Relaxed structures: Fm-3m ScAs(100) on Pm-3m TmIn3(110)

6 cells of ScAs(100) on 3 of TmIn3(110), with [011] along [1-11]; the film is strained by +2.0% and −3.9% in the plane and +0.5% along its normal. The learned potential PET-MAD placed the film on the substrate, for up to three pairs of terminations. DFT then relaxed up to 6 Å on each side of the interface, with the rest of the substrate held and the rest of the film rigid, and the same atoms of each slab alone.

The interface (30 As, 36 In, 30 Sc and 12 Tm atoms), relaxed in r2SCAN+rVV10:
108
Lattice="4.5543 6.4407 0 -9.1086 6.4407 0 0 0 38.4" pbc="T T F"
In -6.835 4.897 6.64
In -2.281 4.897 6.64
In 2.273 4.897 6.64
In -6.833 7.983 6.635
In -2.279 7.983 6.635
In 2.275 7.983 6.635
In -4.559 6.441 8.037
In -0.005 6.441 8.037
In 4.549 6.441 8.037
Tm -0.001 3.218 8.326
Tm -4.556 9.659 8.326
Tm -0.001 9.659 8.326
In -6.831 4.873 9.863
In -2.277 4.873 9.863
In 2.277 4.873 9.863
In -6.834 8.012 9.864
In -2.28 8.012 9.864
In 2.275 8.012 9.864
Tm 0 0 11.533
In -4.554 3.22 11.533
In 0 3.22 11.533
Tm -4.554 6.441 11.533
Tm 0 6.441 11.533
In -4.554 9.661 11.533
In -2.271 4.849 13.185
In -6.85 4.858 13.183
In 2.289 4.857 13.175
In -6.842 8.022 13.175
In -2.284 8.031 13.186
In 2.294 8.022 13.184
Tm -4.555 3.22 14.711
Tm 0.001 3.216 14.731
Tm -4.555 9.662 14.734
In 0.009 6.423 14.758
In -4.565 6.457 14.758
In -4.553 12.879 14.777
In 2.313 4.818 16.409
In -2.293 8.027 16.447
In -6.868 8.06 16.412
In -2.229 1.662 16.533
In -2.262 4.849 16.451
In -2.326 11.213 16.537
In 0.001 9.657 17.848
Tm -4.634 6.398 17.907
Tm 4.554 6.439 17.941
Tm 0.079 6.478 17.907
In 0 3.288 18.002
In -4.555 9.588 18.013
As 3.431 4.881 20.404
As -8.003 7.962 20.411
As -1.92 3.763 20.62
As -4.925 5.915 20.629
As 0.354 6.928 20.632
As -2.652 9.077 20.615
Sc -1.56 1.115 20.814
Sc 0.74 4.242 20.787
Sc -5.313 8.6 20.788
Sc -0.008 9.642 20.799
Sc -3.011 11.727 20.81
Sc -2.285 6.419 20.898
As 0.77 4.262 23.429
As 3.025 7.49 23.437
Sc -7.985 8.019 23.439
As -5.341 8.579 23.429
Sc -5.694 11.262 23.44
As -3.042 11.791 23.436
Sc -1.902 3.732 23.453
Sc -4.944 5.889 23.468
As -2.286 6.421 23.482
Sc 0.373 6.952 23.469
Sc -2.669 9.109 23.453
As -0.009 9.641 23.451
As -1.906 3.737 26.178
Sc 0.751 4.273 26.178
As -4.942 5.883 26.178
Sc -2.286 6.42 26.178
As 0.371 6.957 26.178
Sc 3.028 7.494 26.178
As -7.979 8.03 26.178
Sc -5.322 8.567 26.178
As -2.665 9.104 26.178
Sc -0.008 9.641 26.178
As -5.701 11.251 26.178
Sc -3.045 11.788 26.178
Sc -1.909 3.739 28.923
As 0.747 4.276 28.902
Sc -4.945 5.886 28.923
As -2.289 6.423 28.902
Sc 0.368 6.96 28.923
As 3.025 7.496 28.902
Sc -7.981 8.033 28.923
As -5.325 8.57 28.902
Sc -2.668 9.107 28.923
As -0.012 9.643 28.902
Sc -5.704 11.254 28.923
As -3.048 11.79 28.902
Sc 0.745 4.279 31.548
Sc -2.291 6.426 31.548
Sc 3.023 7.5 31.548
Sc -5.327 8.573 31.548
Sc -0.013 9.646 31.548
Sc -3.05 11.793 31.548
As 1.127 1.593 31.74
As -1.909 3.74 31.74
As 3.405 4.814 31.74
As -4.945 5.887 31.74
As 0.368 6.961 31.74
As -2.668 9.107 31.74

The strained slab of Fm-3m ScAs(100) alone (30 As and 30 Sc atoms), relaxed in r2SCAN+rVV10:
60
Lattice="4.5543 6.4407 0 -9.1086 6.4407 0 0 0 25.6" pbc="T T F"
As -1.905 3.737 7.231
As -4.941 5.884 7.231
As 0.372 6.958 7.231
As -7.977 8.031 7.231
As -2.664 9.104 7.231
As -5.7 11.251 7.231
Sc 0.752 4.274 7.426
Sc -2.284 6.42 7.426
Sc 3.029 7.494 7.426
Sc -5.32 8.568 7.426
Sc -0.007 9.641 7.426
Sc -3.043 11.788 7.426
Sc -1.903 3.735 10.038
Sc -4.939 5.882 10.038
Sc 0.374 6.956 10.038
Sc -7.975 8.029 10.038
Sc -2.662 9.102 10.038
Sc -5.698 11.249 10.038
As 0.754 4.272 10.081
As -2.283 6.419 10.081
As 3.031 7.492 10.081
As -5.319 8.566 10.081
As -0.005 9.639 10.081
As -3.042 11.786 10.081
As -1.9 3.733 12.801
Sc 0.756 4.27 12.801
As -4.936 5.88 12.801
Sc -2.28 6.417 12.801
As 0.377 6.953 12.801
Sc 3.034 7.49 12.801
As -7.973 8.027 12.801
Sc -5.316 8.563 12.801
As -2.659 9.1 12.801
Sc -0.003 9.637 12.801
As -5.695 11.247 12.801
Sc -3.039 11.784 12.801
Sc -1.903 3.736 15.546
As 0.753 4.272 15.525
Sc -4.939 5.883 15.546
As -2.283 6.419 15.525
Sc 0.374 6.956 15.546
As 3.03 7.492 15.525
Sc -7.975 8.029 15.546
As -5.319 8.566 15.525
Sc -2.662 9.103 15.546
As -0.006 9.639 15.525
Sc -5.698 11.25 15.546
As -3.042 11.786 15.525
Sc 0.751 4.275 18.171
Sc -2.285 6.422 18.171
Sc 3.029 7.496 18.171
Sc -5.321 8.569 18.171
Sc -0.008 9.643 18.171
Sc -3.044 11.79 18.171
As -1.903 3.737 18.363
As -4.939 5.884 18.363
As 0.374 6.957 18.363
As -7.975 8.03 18.363
As -2.662 9.104 18.363
As -5.698 11.251 18.363

The interface (30 As, 36 In, 30 Sc and 12 Tm atoms), relaxed in r2SCAN+rVV10:
108
Lattice="4.5543 6.4407 0 -9.1086 6.4407 0 0 0 38.4" pbc="T T F"
In -4.556 3.222 6.668
In -0.002 3.222 6.668
In -4.556 9.663 6.668
Tm -4.556 6.441 6.886
Tm -0.002 6.441 6.886
Tm 4.552 6.441 6.886
In -2.28 1.668 8.262
In -2.279 4.777 8.268
In 2.275 4.777 8.268
In -6.834 8.109 8.262
In -2.28 8.109 8.262
In -2.279 11.218 8.268
In -0.001 0 10.018
In -4.555 6.441 10.018
In -0.001 6.441 10.018
Tm -4.552 3.219 10.054
Tm 0.002 3.219 10.054
Tm -4.552 9.66 10.054
In -2.277 1.61 11.624
In -6.831 4.831 11.624
In -2.277 4.83 11.624
In 2.277 4.831 11.624
In -6.831 8.051 11.624
In -2.277 8.051 11.624
In -0.007 3.22 13.238
In -4.551 9.675 13.237
In -0.006 9.658 13.239
Tm -0.002 0.003 13.306
Tm -4.554 6.444 13.293
Tm -0.008 6.443 13.304
In -2.265 1.61 14.839
In -2.256 4.823 14.829
In 2.261 4.826 14.83
In -6.853 8.055 14.808
In -2.28 8.029 14.858
In -2.291 11.279 14.858
Tm -4.526 3.23 16.374
Tm 0.011 3.22 16.422
Tm -4.59 9.614 16.369
In -0.002 0.001 16.724
In -4.545 6.426 16.666
In -0.06 6.433 16.728
In 2.301 4.87 17.972
In 2.213 8.021 17.987
In -2.341 11.228 17.968
In -2.358 4.837 18.113
In -6.806 7.984 18.081
In -2.245 8.11 18.085
As -0.278 3.184 20.629
As 1.984 6.402 20.584
As -4.071 10.713 20.629
As -3.335 5.348 20.676
As -6.347 7.463 20.715
As -1.043 8.529 20.66
Sc 0.093 0.512 20.821
Sc -2.936 2.671 20.836
Sc 2.374 3.698 20.844
Sc -0.673 5.844 20.841
Sc -5.978 4.763 20.864
Sc -3.708 8.051 20.855
As 0.093 0.497 23.471
As -2.947 2.631 23.483
Sc -0.285 3.177 23.486
As 2.375 3.727 23.489
As -5.969 4.794 23.498
Sc -3.309 5.318 23.517
As -0.656 5.861 23.481
Sc 1.999 6.4 23.501
Sc -6.362 7.483 23.525
As -3.706 8.004 23.494
Sc -1.054 8.537 23.503
Sc -4.074 10.699 23.489
Sc 0.097 0.495 26.225
Sc -2.939 2.642 26.225
As -0.282 3.179 26.225
Sc 2.374 3.716 26.225
Sc -5.975 4.789 26.225
As -3.318 5.326 26.225
Sc -0.662 5.862 26.225
As 1.995 6.399 26.225
As -6.355 7.473 26.225
Sc -3.698 8.009 26.225
As -1.041 8.546 26.225
As -4.077 10.693 26.225
As 0.094 0.498 28.949
As -2.942 2.644 28.949
As 2.371 3.718 28.949
As -5.978 4.791 28.949
As -0.665 5.865 28.949
As -3.701 8.012 28.949
Sc -0.285 3.181 28.97
Sc -3.321 5.328 28.97
Sc 1.992 6.402 28.97
Sc -6.357 7.475 28.97
Sc -1.044 8.549 28.97
Sc -4.08 10.696 28.97
Sc 0.092 0.501 31.595
Sc -2.944 2.648 31.595
Sc 2.369 3.721 31.595
Sc -5.98 4.795 31.595
Sc -0.667 5.868 31.595
Sc -3.703 8.015 31.595
As -0.285 3.182 31.788
As -3.321 5.329 31.788
As 1.992 6.403 31.788
As -6.357 7.476 31.788
As -1.044 8.55 31.788
As -4.08 10.697 31.788
